Relaxed structures from a DFT study of a free-standing (001) film of 6 cation layers cut from polar orthorhombic (Pca21) HfO2; polar axis c, 1×2 cell, with 3 × (F⁻ added on the positive face and O replaced by F on the negative face) per 52 Å² cell

They can include metastable forms, forms that only their symmetry keeps from distorting, and reference structures, such as a clean host or a free molecule. Many lattices were held, and may come from another functional. Learned potentials proposed many of the starting structures, and made any amorphous part.

A film (6 F, 24 Hf and 45 O atoms), relaxed in r2SCAN+rVV10:
75
Lattice="5.0147 0 0 0 10.4495 0 0 0 29.7" pbc="T T F"
F 2.987 1.336 7.022
O 3.302 8.85 7.183
F 3.146 4.071 7.278
O 0.247 6.123 7.759
F 0.281 0.652 7.93
O 0.816 3.188 8.242
Hf 2.192 10.156 8.152
Hf 4.047 2.448 8.449
Hf 1.627 4.957 8.47
Hf 4.299 7.714 8.474
O 0.98 8.705 8.778
O 2.767 6.497 9.411
O 2.663 1.221 9.547
O 3.141 3.841 9.713
O 3.28 9.235 9.706
O 4.934 1.863 10.353
O 0.764 4.662 10.414
O 4.929 7.201 10.544
Hf 1.747 8.058 10.713
Hf 1.639 2.781 10.833
Hf 3.935 5.431 10.971
Hf 3.998 0.193 11.082
O 0.813 9.786 11.271
O 2.547 1.388 12.111
O 2.417 6.568 12.056
O 2.908 3.977 12.201
O 3.025 9.077 12.214
O 0.523 3.24 12.782
O 4.742 5.918 12.886
O 4.701 0.657 13.096
Hf 1.53 10.258 13.275
Hf 1.462 5.015 13.364
Hf 3.776 2.471 13.516
Hf 3.79 7.637 13.544
O 0.61 8.482 13.717
O 2.216 1.278 14.639
O 2.363 6.448 14.625
O 2.709 3.868 14.74
O 2.83 9.193 14.723
O 0.318 4.568 15.306
O 4.563 1.935 15.426
O 4.526 7.169 15.573
Hf 1.348 8.003 15.766
Hf 1.288 2.818 15.933
Hf 3.592 0.207 16.045
Hf 3.592 5.389 16.046
O 0.42 9.777 16.204
O 2.187 1.383 17.16
O 2.027 6.57 17.165
O 2.639 9.083 17.246
O 2.539 3.989 17.294
O 0.175 3.274 17.864
O 4.36 0.684 18.025
O 4.375 5.928 17.97
Hf 1.136 10.236 18.25
Hf 3.455 2.45 18.545
Hf 1.097 5.056 18.503
Hf 3.371 7.65 18.619
O 0.187 8.52 18.774
O 1.854 1.254 19.621
O 1.989 6.482 19.701
O 2.387 9.225 19.792
O 2.412 3.857 19.862
O 4.237 1.868 20.426
O 0.033 4.521 20.425
O 4.215 7.122 20.642
Hf 0.996 2.636 20.871
Hf 0.899 8.178 20.903
Hf 3.294 5.398 21.027
Hf 3.069 0.245 21.16
O 4.841 9.786 21.299
F 1.728 6.668 22.103
O 1.99 1.631 22.179
F 2.204 9.203 22.3
F 3.154 4.435 22.678

A film (6 F, 24 Hf and 45 O atoms), relaxed in r2SCAN+rVV10:
75
Lattice="5.0147 0 0 0 10.4495 0 0 0 29.3" pbc="T T F"
F 2.91 6.607 6.976
O 3.225 3.673 7.139
F 3.07 9.347 7.233
O 0.172 0.948 7.7
F 0.208 5.924 7.867
Hf 2.113 4.977 8.106
O 0.734 8.461 8.178
Hf 4.222 2.533 8.424
Hf 3.968 7.718 8.398
Hf 1.545 10.227 8.419
O 0.901 3.527 8.729
O 2.688 1.315 9.366
O 2.584 6.489 9.501
O 3.199 4.049 9.666
O 3.058 9.109 9.667
O 4.86 7.127 10.292
O 0.678 9.931 10.36
O 4.854 2.016 10.484
Hf 1.669 2.876 10.665
Hf 1.558 8.055 10.787
Hf 3.852 0.254 10.923
Hf 3.921 5.465 11.03
O 0.732 4.592 11.224
O 2.333 1.398 12.021
O 2.464 6.662 12.065
O 2.942 3.907 12.193
O 2.825 9.254 12.157
O 0.437 8.515 12.72
O 4.663 0.765 12.827
O 4.635 5.942 13.006
Hf 1.449 5.08 13.228
Hf 1.371 10.289 13.318
Hf 3.696 2.456 13.519
Hf 3.697 7.734 13.46
O 0.507 3.339 13.713
O 2.265 1.265 14.609
O 2.127 6.528 14.606
O 2.729 4.012 14.746
O 2.627 9.126 14.696
O 0.223 9.837 15.18
O 4.488 7.135 15.334
O 4.444 1.966 15.493
Hf 1.234 2.845 15.75
Hf 1.187 8.074 15.857
Hf 3.522 0.194 15.984
Hf 3.463 5.499 16.067
O 0.27 4.567 16.274
O 1.87 1.417 17.177
O 2.067 6.685 17.164
O 2.486 3.91 17.34
O 2.422 9.29 17.261
O 5.001 8.597 17.538
O 4.258 0.854 17.871
O 4.249 6.033 18.029
Hf 0.994 5.092 18.29
Hf 0.926 10.283 18.382
Hf 3.401 7.824 18.558
Hf 3.131 2.391 18.667
O 4.902 3.436 18.899
O 1.689 6.526 19.655
O 1.787 1.143 19.782
O 2.086 9.007 19.812
O 4.589 9.497 19.835
O 2.147 3.978 19.99
O 4.136 7.048 20.453
O 4.048 1.666 20.638
Hf 0.518 2.958 20.892
Hf 3.174 10.362 20.964
Hf 2.935 5.599 21.096
Hf 0.781 8 21.11
O 4.519 4.454 21.622
O 1.787 6.723 22.233
F 1.665 9.668 22.175
F 1.628 2.209 22.324
F 4.243 9.092 22.256
